Relaxed structures from a DFT study of O on C's site next to a vacancy of C in SiC (P63mc)

They can include metastable forms and reference structures, such as a clean host or a free molecule. Learned potentials proposed many of the starting structures, and made any amorphous part.

A periodic cell (C198OSi200, charge +1, net moment 1 μB), relaxed in DD-r2SCAN (15.1% exact exchange):
399
Lattice="15.3472 0 0 -7.6736 13.2911 0 0 0 20.0951" pbc="T T T"
Si -3.029 5.297 0.007
Si 9.221 5.312 0.001
Si -1.498 7.949 0.007
Si -4.585 7.964 0.007
Si 7.682 7.971 0
Si -6.132 10.628 0
Si -3.059 10.625 0.001
C 1.437 2.745 1.848
C 2.945 5.358 1.849
C 3.043 0.039 1.886
C 6.123 0.015 1.883
C 9.198 0.006 1.884
C 13.791 2.62 1.874
C 4.563 2.682 1.877
C 7.653 2.664 1.883
C 10.734 2.656 1.885
C -3.001 5.298 1.901
C 6.092 5.32 1.886
C 9.214 5.314 1.889
C -1.485 7.925 1.901
C -4.581 7.962 1.894
C 1.557 8.013 1.874
C 4.603 7.98 1.884
C 7.678 7.971 1.887
C -6.133 10.631 1.887
C -3.064 10.63 1.889
C -0.003 10.642 1.885
C 3.071 10.644 1.882
C 6.139 10.633 1.885
C 4.596 13.285 1.882
C 7.668 13.289 1.884
Si 1.027 4.723 1.972
Si -0.014 1.776 2.493
Si 6.108 1.79 2.506
Si 9.191 1.778 2.51
Si 12.257 1.758 2.51
Si 3.001 1.852 2.49
Si 7.65 4.433 2.509
Si 10.76 4.421 2.518
Si 4.501 4.45 2.49
Si -3.041 7.072 2.525
Si 3.059 7.099 2.493
Si 6.132 7.093 2.507
Si 9.216 7.087 2.514
Si -4.598 9.741 2.514
Si -1.519 9.737 2.518
Si 7.675 9.746 2.511
Si 1.536 9.772 2.51
Si 4.602 9.751 2.509
Si -6.146 12.409 2.507
Si -3.084 12.424 2.509
Si -0.014 12.417 2.51
Si 3.06 12.41 2.511
Si 6.134 12.405 2.509
Si -1.489 4.346 2.572
Si 0.096 7.091 2.571
C 0.002 1.811 4.401
C 3.03 1.826 4.396
C 6.116 1.785 4.399
C 9.196 1.779 4.402
C 12.272 1.774 4.404
C 4.538 4.438 4.396
C 7.652 4.435 4.4
C 10.746 4.431 4.407
C -3.062 7.084 4.415
C 3.037 7.067 4.401
C 6.128 7.092 4.4
C 9.206 7.09 4.404
C -4.606 9.748 4.404
C -1.533 9.744 4.407
C 4.594 9.745 4.402
C 7.67 9.749 4.402
C 1.53 9.751 4.404
C -6.147 12.412 4.4
C -3.084 12.422 4.4
C -0.012 12.412 4.402
C 3.061 12.41 4.403
C 6.135 12.415 4.402
C -1.514 4.418 4.452
C 0.021 7.076 4.452
O 1.52 4.439 4.722
Si -0.002 0.004 5.026
Si 3.051 0.014 5.02
Si 6.128 0.01 5.023
Si 9.199 0.006 5.024
Si 12.27 0 5.027
Si 4.589 2.667 5.026
Si 7.66 2.663 5.023
Si 10.734 2.658 5.028
Si 6.118 5.326 5.02
Si 9.199 5.32 5.024
Si 12.27 5.32 5.047
Si -1.542 7.98 5.047
Si 4.6 7.975 5.027
Si 7.67 7.977 5.023
Si 10.741 7.976 5.028
Si -3.077 10.64 5.024
Si -0.005 10.641 5.028
Si 3.065 10.64 5.027
Si 6.136 10.635 5.024
Si 9.204 10.635 5.023
Si 1.517 2.63 5.08
Si 13.796 2.645 5.052
Si -0.035 5.337 5.094
Si 3.085 5.346 5.08
Si 1.538 7.995 5.052
C 3.061 0.01 6.903
C 6.131 0.006 6.906
C 9.202 0.004 6.907
C 12.272 0.002 6.909
C 15.342 0.005 6.908
C 1.523 2.666 6.926
C 4.593 2.665 6.907
C 7.665 2.662 6.906
C 10.736 2.66 6.91
C 13.805 2.655 6.924
C -0.005 5.319 6.937
C 3.057 5.322 6.926
C 6.126 5.319 6.903
C 9.202 5.318 6.906
C 12.272 5.319 6.922
C -1.54 7.979 6.922
C 1.533 7.983 6.924
C 4.597 7.977 6.908
C 7.669 7.977 6.906
C 10.739 7.977 6.91
C -3.074 10.638 6.906
C -0.005 10.638 6.91
C 3.065 10.637 6.909
C 6.134 10.636 6.906
C 9.204 10.636 6.906
Si 1.528 0.879 7.549
Si 4.599 0.889 7.538
Si 7.668 0.89 7.538
Si 10.736 0.887 7.54
Si 13.804 0.881 7.548
Si 6.134 3.547 7.538
Si 9.2 3.546 7.538
Si 12.266 3.544 7.549
Si 4.607 6.212 7.549
Si 7.668 6.205 7.535
Si 10.733 6.207 7.544
Si -3.078 8.868 7.544
Si -0.006 8.871 7.549
Si 3.07 8.871 7.548
Si 6.137 8.865 7.537
Si 9.204 8.863 7.538
Si -4.609 11.523 7.535
Si -1.54 11.525 7.538
Si 1.53 11.524 7.54
Si 4.6 11.521 7.539
Si 7.669 11.519 7.537
Si -0.017 3.541 7.565
Si 3.07 3.544 7.556
Si -1.552 6.212 7.56
Si 1.529 6.219 7.565
C 1.531 0.888 9.43
C 4.6 0.889 9.425
C 7.669 0.889 9.426
C 10.739 0.888 9.427
C 13.809 0.885 9.431
C -0.005 3.546 9.439
C 3.065 3.547 9.432
C 6.134 3.547 9.425
C 9.203 3.546 9.426
C 12.273 3.546 9.432
C -1.539 6.205 9.438
C 1.531 6.207 9.439
C 4.601 6.205 9.43
C 7.669 6.204 9.424
C 10.738 6.205 9.43
C -3.074 8.864 9.43
C -0.004 8.865 9.432
C 3.068 8.864 9.431
C 6.137 8.862 9.425
C 9.205 8.862 9.426
C -4.607 11.522 9.424
C -1.539 11.522 9.426
C 1.532 11.522 9.427
C 4.602 11.52 9.426
C 7.671 11.52 9.425
Si 6.136 0.002 10.049
Si 9.204 0.002 10.05
Si 7.67 2.66 10.049
Si 7.672 7.976 10.049
Si 6.137 10.634 10.049
Si 9.206 10.634 10.049
Si 3.068 0 10.05
Si 12.273 -0.001 10.05
Si 1.531 2.658 10.056
Si 4.604 2.659 10.051
Si 10.736 2.659 10.051
Si 13.805 2.656 10.055
Si -0.005 5.319 10.059
Si 3.068 5.32 10.056
Si 6.138 5.318 10.05
Si 9.204 5.318 10.051
Si 12.27 5.318 10.055
Si -1.54 7.981 10.055
Si 1.533 7.982 10.055
Si 4.604 7.979 10.052
Si 10.739 7.977 10.053
Si -3.073 10.636 10.051
Si -0.004 10.638 10.051
Si 3.067 10.637 10.05
Si 7.669 13.289 10.052
C 6.137 0.001 11.931
C 9.206 0.002 11.931
C 12.276 -0.001 11.93
C 1.534 2.657 11.931
C 4.604 2.658 11.929
C 7.672 2.66 11.931
C 10.739 2.66 11.932
C 13.809 2.657 11.932
C -0.001 5.317 11.933
C 3.071 5.317 11.931
C 6.14 5.318 11.93
C 9.207 5.317 11.933
C 12.275 5.318 11.934
C -4.605 7.975 11.934
C -1.537 7.976 11.934
C 1.534 7.978 11.932
C 4.606 7.976 11.931
C 7.674 7.975 11.931
C -6.139 10.632 11.931
C -3.071 10.633 11.933
C -0.003 10.636 11.932
C 3.069 10.635 11.93
C 6.139 10.633 11.93
C -4.605 13.29 11.93
C 7.673 13.289 11.931
Si -0.002 1.769 12.558
Si 3.072 1.77 12.557
Si 6.139 1.772 12.56
Si 9.206 1.773 12.561
Si 12.272 1.77 12.558
Si -1.538 4.43 12.559
Si 1.535 4.43 12.557
Si 4.607 4.43 12.557
Si 7.674 4.431 12.562
Si 10.742 4.431 12.564
Si -3.071 7.089 12.564
Si -0.001 7.091 12.559
Si 3.071 7.092 12.558
Si 6.14 7.09 12.561
Si 9.208 7.089 12.564
Si -4.604 9.747 12.564
Si -1.536 9.748 12.564
Si 4.604 9.749 12.56
Si 7.674 9.747 12.561
Si 1.534 9.752 12.558
Si -6.139 12.403 12.561
Si -3.069 12.404 12.562
Si -0.002 12.407 12.561
Si 3.067 12.406 12.56
Si 6.137 12.404 12.56
C 0 1.768 14.442
C 3.075 1.767 14.442
C 6.141 1.771 14.449
C 9.207 1.772 14.45
C 12.272 1.768 14.442
C -1.534 4.428 14.443
C 1.539 4.428 14.439
C 4.611 4.428 14.442
C 0.002 7.09 14.443
C 3.073 7.09 14.442
C 6.142 7.089 14.449
C 4.605 9.748 14.448
C 1.536 9.754 14.442
C -6.137 12.402 14.449
C 0 12.406 14.45
C 3.068 12.406 14.448
C 6.138 12.403 14.448
C 7.678 4.43 14.451
C 10.746 4.43 14.454
C -3.066 7.087 14.454
C 9.212 7.088 14.454
C -4.602 9.744 14.454
C -1.533 9.744 14.454
C 7.676 9.746 14.451
C -3.067 12.401 14.451
Si 6.139 -0.001 15.071
Si 9.208 0 15.07
Si 1.541 2.652 15.053
Si 4.607 2.657 15.066
Si 7.674 2.658 15.071
Si 10.743 2.656 15.07
Si 13.807 2.652 15.054
Si -3.064 5.315 15.073
Si 0.003 5.315 15.054
Si 3.078 5.314 15.053
Si 6.144 5.316 15.068
Si 9.213 5.316 15.075
Si -4.6 7.972 15.077
Si -1.53 7.971 15.073
Si 1.538 7.983 15.054
Si 4.607 7.976 15.066
Si 7.677 7.974 15.073
Si -6.136 10.63 15.073
Si -3.067 10.629 15.075
Si 0.001 10.634 15.07
Si 3.07 10.635 15.067
Si 6.14 10.632 15.07
Si -7.673 13.288 15.066
Si -4.601 13.287 15.068
Si 4.603 13.289 15.067
C 1.544 2.647 16.928
C 13.803 2.646 16.927
C 4.606 2.657 16.949
C 0.013 5.309 16.931
C 3.084 5.314 16.928
C 1.54 7.989 16.927
C 4.609 7.976 16.95
C 7.675 13.286 16.95
C 6.139 -0.001 16.956
C 9.208 0 16.955
C 7.674 2.658 16.956
C 10.743 2.656 16.955
C -3.056 5.313 16.961
C 6.147 5.316 16.952
C 9.217 5.316 16.962
C -4.595 7.969 16.964
C -1.525 7.965 16.961
C 7.68 7.972 16.959
C -6.134 10.628 16.959
C -3.064 10.626 16.961
C 0.002 10.634 16.955
C 3.072 10.635 16.951
C 6.142 10.631 16.955
C -4.6 13.285 16.952
C 4.603 13.288 16.951
Si -0.002 3.52 17.524
Si 1.555 6.217 17.524
Si 1.538 0.879 17.571
Si 4.604 0.886 17.58
Si 7.673 0.886 17.582
Si 10.743 0.884 17.581
Si 13.813 0.88 17.573
Si 3.068 3.545 17.563
Si 6.139 3.545 17.58
Si 9.21 3.542 17.584
Si 12.281 3.538 17.576
Si -1.511 6.189 17.584
Si 4.612 6.203 17.571
Si 7.68 6.2 17.586
Si 10.757 6.196 17.592
Si -3.057 8.852 17.592
Si 0.007 8.861 17.576
Si 3.075 8.864 17.573
Si 6.144 8.859 17.582
Si 9.217 8.856 17.588
Si -4.599 11.514 17.586
Si -1.532 11.519 17.584
Si 1.537 11.52 17.581
Si 4.607 11.517 17.58
Si 7.678 11.515 17.582
C -0.01 3.488 19.377
C 1.579 6.239 19.377
C 1.537 0.874 19.461
C 4.599 0.891 19.472
C 7.67 0.888 19.473
C 10.742 0.884 19.473
C 13.811 0.875 19.466
C 6.132 3.546 19.472
C 9.208 3.541 19.476
C 12.281 3.534 19.471
C 3.055 3.553 19.456
C -1.477 6.169 19.5
C 4.616 6.207 19.461
C 7.683 6.198 19.48
C 10.772 6.189 19.489
C -3.044 8.842 19.489
C 0.01 8.863 19.471
C 3.079 8.868 19.466
C 6.147 8.859 19.475
C 9.223 8.852 19.481
C -4.595 11.513 19.48
C -1.532 11.521 19.476
C 1.536 11.521 19.473
C 4.608 11.517 19.471
C 7.679 11.513 19.475
Si 0.118 5.248 19.982
Si 3.067 0.002 20.091
Si 6.134 0.006 20.091
Si 9.205 0.002 20.092
Si 13.813 2.646 20.069
Si 1.515 2.652 20.055
Si 4.587 2.668 20.082
Si 7.666 2.66 20.091
Si 10.742 2.654 20.091
Si 3.065 5.337 20.055
Si 6.136 5.318 20.091
Si 1.546 7.981 20.069
Si 4.609 7.976 20.088
Si 0.003 10.636 20.091
Si 3.072 10.637 20.089
Si 6.142 10.631 20.092
Si 4.602 13.286 20.089
Si 7.675 13.286 20.088

A periodic cell (C198OSi200), relaxed in DD-r2SCAN (15.1% exact exchange):
399
Lattice="15.3472 0 0 -7.6736 13.2911 0 0 0 20.0951" pbc="T T T"
Si 3.063 0.005 -0.001
Si 9.205 0.002 -0.001
Si 10.742 2.654 -0.001
Si -3.03 5.297 0.015
Si 6.132 5.319 -0.001
Si 9.22 5.311 0.003
Si -4.582 7.962 0.008
Si -1.498 7.951 0.015
Si 7.684 7.97 0.001
Si -6.13 10.627 0.001
Si -3.059 10.625 0.003
Si 0.003 10.636 -0.001
C 3.046 0.034 1.888
C 6.122 0.017 1.883
C 9.197 0.007 1.885
C 13.768 2.578 1.876
C 1.435 2.737 1.854
C 4.559 2.684 1.878
C 7.65 2.664 1.883
C 10.731 2.651 1.885
C -2.996 5.286 1.901
C 6.098 5.32 1.888
C 9.217 5.31 1.889
C 2.952 5.363 1.854
C -1.471 7.926 1.901
C -4.572 7.956 1.894
C 4.613 7.986 1.884
C 7.685 7.969 1.887
C 1.582 8.053 1.876
C -6.129 10.626 1.887
C -3.059 10.629 1.889
C 0 10.647 1.885
C 6.143 10.631 1.885
C 3.077 10.654 1.883
C 4.59 13.274 1.883
C 7.668 13.278 1.884
Si 0.869 4.814 2.02
Si 12.254 1.744 2.507
Si -0.013 1.773 2.484
Si 6.102 1.794 2.505
Si 9.189 1.779 2.509
Si 2.986 1.858 2.483
Si -1.432 4.315 2.539
Si 7.651 4.435 2.507
Si 10.772 4.421 2.514
Si 4.488 4.46 2.483
Si -3.019 7.06 2.519
Si 0.151 7.057 2.539
Si 3.062 7.099 2.484
Si 6.136 7.093 2.505
Si 9.224 7.083 2.512
Si -4.592 9.736 2.512
Si -1.512 9.727 2.514
Si 7.678 9.744 2.509
Si 1.547 9.781 2.507
Si 4.604 9.753 2.506
Si -6.144 12.406 2.505
Si -3.084 12.423 2.507
Si -0.015 12.418 2.509
Si 3.062 12.409 2.509
Si 6.133 12.402 2.506
C -0.001 1.808 4.4
C 3.029 1.826 4.395
C 6.115 1.786 4.399
C 9.194 1.779 4.402
C 12.268 1.769 4.405
C 4.537 4.439 4.395
C 7.651 4.435 4.4
C 10.745 4.429 4.406
C -3.057 7.081 4.413
C 3.038 7.071 4.4
C 6.13 7.093 4.4
C 9.209 7.089 4.403
C -4.604 9.746 4.403
C -1.532 9.746 4.406
C 4.595 9.746 4.402
C 7.671 9.748 4.402
C 1.532 9.757 4.405
C -6.147 12.411 4.4
C -3.085 12.422 4.4
C -0.013 12.414 4.402
C 3.061 12.41 4.404
C 6.135 12.414 4.402
C -1.52 4.411 4.451
C 0.024 7.085 4.451
O 1.52 4.439 4.725
Si -0.003 0.007 5.022
Si 3.05 0.016 5.015
Si 6.126 0.011 5.02
Si 9.198 0.006 5.022
Si 12.269 0 5.026
Si 13.793 2.649 5.045
Si 4.585 2.669 5.02
Si 7.658 2.664 5.02
Si 10.734 2.658 5.024
Si 6.115 5.325 5.015
Si 9.201 5.318 5.02
Si 12.277 5.313 5.039
Si -4.6 7.972 5.023
Si -1.532 7.978 5.039
Si 1.533 7.996 5.045
Si 4.597 7.974 5.022
Si 7.672 7.976 5.02
Si -6.141 10.634 5.02
Si -3.074 10.639 5.02
Si -0.004 10.641 5.024
Si 3.065 10.64 5.026
Si 6.136 10.635 5.021
Si 1.513 2.635 5.07
Si -0.045 5.343 5.08
Si 3.079 5.347 5.07
C 3.061 0.01 6.902
C 6.131 0.007 6.905
C 9.201 0.004 6.908
C 12.272 0.001 6.911
C 15.341 0.004 6.908
C 1.522 2.667 6.922
C 4.592 2.665 6.905
C 7.664 2.662 6.905
C 10.735 2.66 6.91
C 13.803 2.653 6.925
C -0.007 5.32 6.933
C 3.056 5.323 6.922
C 6.126 5.319 6.902
C 9.201 5.317 6.906
C 12.27 5.319 6.921
C -1.54 7.98 6.921
C 1.535 7.986 6.925
C 4.598 7.978 6.908
C 7.669 7.976 6.905
C 10.74 7.976 6.908
C -3.074 10.639 6.905
C -0.005 10.639 6.91
C 3.066 10.638 6.911
C 6.135 10.635 6.906
C 9.205 10.636 6.905
Si 1.527 0.881 7.545
Si 4.598 0.89 7.535
Si 7.667 0.89 7.536
Si 10.736 0.888 7.538
Si 13.804 0.882 7.546
Si 6.132 3.548 7.535
Si 9.2 3.546 7.536
Si 12.267 3.545 7.545
Si 4.604 6.212 7.545
Si 7.668 6.204 7.532
Si 10.734 6.206 7.54
Si -3.076 8.867 7.54
Si -0.006 8.87 7.545
Si 3.069 8.87 7.546
Si 6.137 8.864 7.535
Si 9.205 8.863 7.535
Si -4.609 11.523 7.532
Si -1.54 11.525 7.536
Si 1.53 11.524 7.538
Si 4.6 11.521 7.538
Si 7.67 11.519 7.535
Si -0.019 3.543 7.559
Si 3.067 3.546 7.551
Si -1.551 6.212 7.555
Si 1.526 6.22 7.558
C 1.53 0.888 9.429
C 4.599 0.889 9.424
C 7.669 0.889 9.425
C 10.739 0.888 9.427
C 13.809 0.885 9.431
C -0.006 3.546 9.437
C 3.064 3.547 9.43
C 6.134 3.547 9.424
C 9.203 3.546 9.426
C 12.272 3.545 9.432
C -1.54 6.206 9.436
C 1.53 6.207 9.437
C 4.6 6.205 9.429
C 7.669 6.204 9.423
C 10.737 6.205 9.429
C -3.075 8.865 9.429
C -0.004 8.865 9.432
C 3.069 8.865 9.431
C 6.137 8.862 9.424
C 9.205 8.862 9.425
C -4.608 11.522 9.423
C -1.539 11.523 9.426
C 1.531 11.522 9.427
C 4.602 11.52 9.427
C 7.671 11.52 9.424
Si 3.067 0.001 10.048
Si 6.135 0.003 10.048
Si 9.204 0.003 10.049
Si 12.273 0 10.05
Si 4.602 2.659 10.049
Si 7.669 2.66 10.048
Si 10.736 2.659 10.05
Si 6.137 5.318 10.048
Si 9.204 5.318 10.049
Si 7.672 7.976 10.047
Si -6.141 10.634 10.047
Si -3.073 10.636 10.049
Si -0.004 10.638 10.05
Si 3.067 10.637 10.05
Si 6.137 10.634 10.048
Si 1.53 2.659 10.053
Si 13.805 2.657 10.054
Si -0.006 5.32 10.056
Si 3.067 5.32 10.053
Si 12.27 5.318 10.053
Si -1.54 7.98 10.053
Si 1.532 7.982 10.054
Si 4.603 7.979 10.051
Si 10.739 7.977 10.051
Si 7.669 13.29 10.051
C 3.068 -0.001 11.929
C 6.136 0.002 11.93
C 9.205 0.002 11.931
C 12.275 -0.001 11.93
C 1.534 2.658 11.93
C 4.603 2.659 11.928
C 7.671 2.66 11.93
C 10.739 2.66 11.931
C 13.809 2.657 11.932
C -0.002 5.318 11.933
C 3.07 5.318 11.93
C 6.139 5.318 11.929
C 9.207 5.318 11.932
C 12.275 5.318 11.933
C -4.605 7.975 11.934
C -1.537 7.977 11.933
C 1.534 7.978 11.932
C 4.605 7.976 11.93
C 7.674 7.975 11.93
C -6.139 10.633 11.93
C -3.071 10.634 11.932
C -0.003 10.636 11.931
C 3.069 10.636 11.93
C 6.139 10.633 11.93
C 7.673 13.29 11.931
Si -0.002 1.77 12.558
Si 3.07 1.771 12.558
Si 6.138 1.773 12.561
Si 9.205 1.773 12.561
Si 12.272 1.771 12.558
Si -1.538 4.43 12.56
Si 1.534 4.431 12.558
Si 4.606 4.43 12.558
Si 7.673 4.431 12.562
Si 10.741 4.431 12.563
Si -3.071 7.089 12.564
Si -0.002 7.091 12.56
Si 3.07 7.092 12.558
Si 6.14 7.09 12.561
Si 9.208 7.089 12.563
Si -4.605 9.747 12.563
Si -1.536 9.748 12.563
Si 4.604 9.749 12.56
Si 7.674 9.747 12.561
Si 1.533 9.752 12.558
Si -6.139 12.404 12.561
Si -3.07 12.405 12.562
Si -0.002 12.407 12.561
Si 3.067 12.407 12.56
Si 6.137 12.405 12.56
C 0 1.769 14.443
C 3.074 1.768 14.442
C 6.139 1.772 14.449
C 9.207 1.773 14.45
C 12.272 1.769 14.442
C -1.535 4.428 14.444
C 1.538 4.428 14.44
C 4.61 4.429 14.442
C 0.002 7.09 14.444
C 3.072 7.091 14.443
C 6.142 7.089 14.449
C 4.605 9.748 14.448
C 1.535 9.753 14.442
C -6.138 12.402 14.449
C -0.001 12.406 14.45
C 3.068 12.406 14.447
C 6.138 12.404 14.448
C 7.677 4.431 14.45
C 10.745 4.43 14.452
C -3.067 7.087 14.453
C 9.211 7.088 14.453
C -4.602 9.744 14.453
C -1.533 9.745 14.452
C 7.676 9.746 14.45
C -3.068 12.402 14.45
Si 6.138 0 15.073
Si 9.207 0.001 15.071
Si 12.276 -0.001 15.069
Si 1.539 2.654 15.058
Si 4.605 2.658 15.069
Si 7.673 2.659 15.073
Si 10.742 2.657 15.071
Si 13.807 2.653 15.058
Si -3.065 5.314 15.074
Si 0.002 5.315 15.059
Si 3.075 5.315 15.058
Si 6.142 5.316 15.07
Si 9.212 5.316 15.076
Si -4.6 7.972 15.078
Si -1.531 7.972 15.074
Si 1.537 7.982 15.058
Si 4.606 7.976 15.068
Si 7.677 7.974 15.074
Si -6.136 10.631 15.074
Si -3.067 10.63 15.076
Si 0.001 10.634 15.071
Si 3.07 10.635 15.069
Si 6.14 10.632 15.071
Si -7.673 13.289 15.068
Si -4.602 13.288 15.07
C 1.542 2.649 16.93
C 13.803 2.647 16.929
C 0.011 5.31 16.933
C 3.081 5.315 16.93
C 1.54 7.989 16.929
C 4.609 7.976 16.949
C 7.675 13.286 16.949
C 6.138 0 16.956
C 9.207 0.001 16.954
C 4.604 2.659 16.951
C 7.673 2.659 16.956
C 10.743 2.656 16.954
C -3.059 5.312 16.959
C 6.145 5.316 16.952
C 9.216 5.315 16.961
C -4.595 7.969 16.963
C -1.525 7.967 16.959
C 7.68 7.972 16.958
C -6.134 10.628 16.958
C -3.065 10.627 16.961
C 0.002 10.634 16.954
C 3.072 10.636 16.95
C 6.142 10.631 16.954
C -4.601 13.286 16.952
C 4.603 13.288 16.95
Si -0.003 3.522 17.538
Si 1.552 6.216 17.538
Si 1.536 0.882 17.577
Si 4.602 0.888 17.583
Si 7.672 0.887 17.584
Si 10.743 0.884 17.583
Si 13.813 0.88 17.576
Si 3.065 3.547 17.573
Si 6.136 3.545 17.583
Si 9.209 3.542 17.586
Si 12.281 3.538 17.581
Si -1.515 6.191 17.586
Si 4.608 6.203 17.577
Si 7.679 6.199 17.588
Si 10.756 6.196 17.594
Si -3.057 8.853 17.594
Si 0.008 8.861 17.581
Si 3.075 8.864 17.576
Si 6.144 8.859 17.584
Si 9.217 8.856 17.589
Si -4.599 11.516 17.588
Si -1.532 11.519 17.586
Si 1.537 11.52 17.583
Si 4.607 11.517 17.581
Si 7.678 11.515 17.584
C -0.013 3.496 19.388
C 1.57 6.238 19.388
C 1.535 0.878 19.462
C 4.598 0.893 19.473
C 7.67 0.888 19.474
C 10.742 0.883 19.473
C 13.81 0.871 19.464
C 6.13 3.547 19.473
C 9.206 3.54 19.476
C 12.28 3.532 19.471
C 3.052 3.554 19.46
C -1.492 6.178 19.491
C 4.611 6.207 19.462
C 7.682 6.197 19.48
C 10.769 6.188 19.488
C -3.044 8.845 19.488
C 0.011 8.865 19.471
C 3.082 8.87 19.464
C 6.149 8.859 19.474
C 9.225 8.851 19.481
C -4.595 11.515 19.48
C -1.532 11.523 19.476
C 1.537 11.522 19.473
C 4.609 11.516 19.47
C 7.681 11.511 19.474
Si 0.089 5.265 20.006
Si 6.132 0.007 20.092
Si 13.812 2.641 20.081
Si 1.51 2.661 20.081
Si 4.582 2.671 20.087
Si 7.664 2.661 20.092
Si 3.055 5.337 20.081
Si 1.55 7.984 20.081
Si 4.61 7.975 20.09
Si 3.074 10.637 20.092
Si 6.144 10.63 20.093
Si -7.671 13.286 20.09
Si 4.603 13.284 20.092
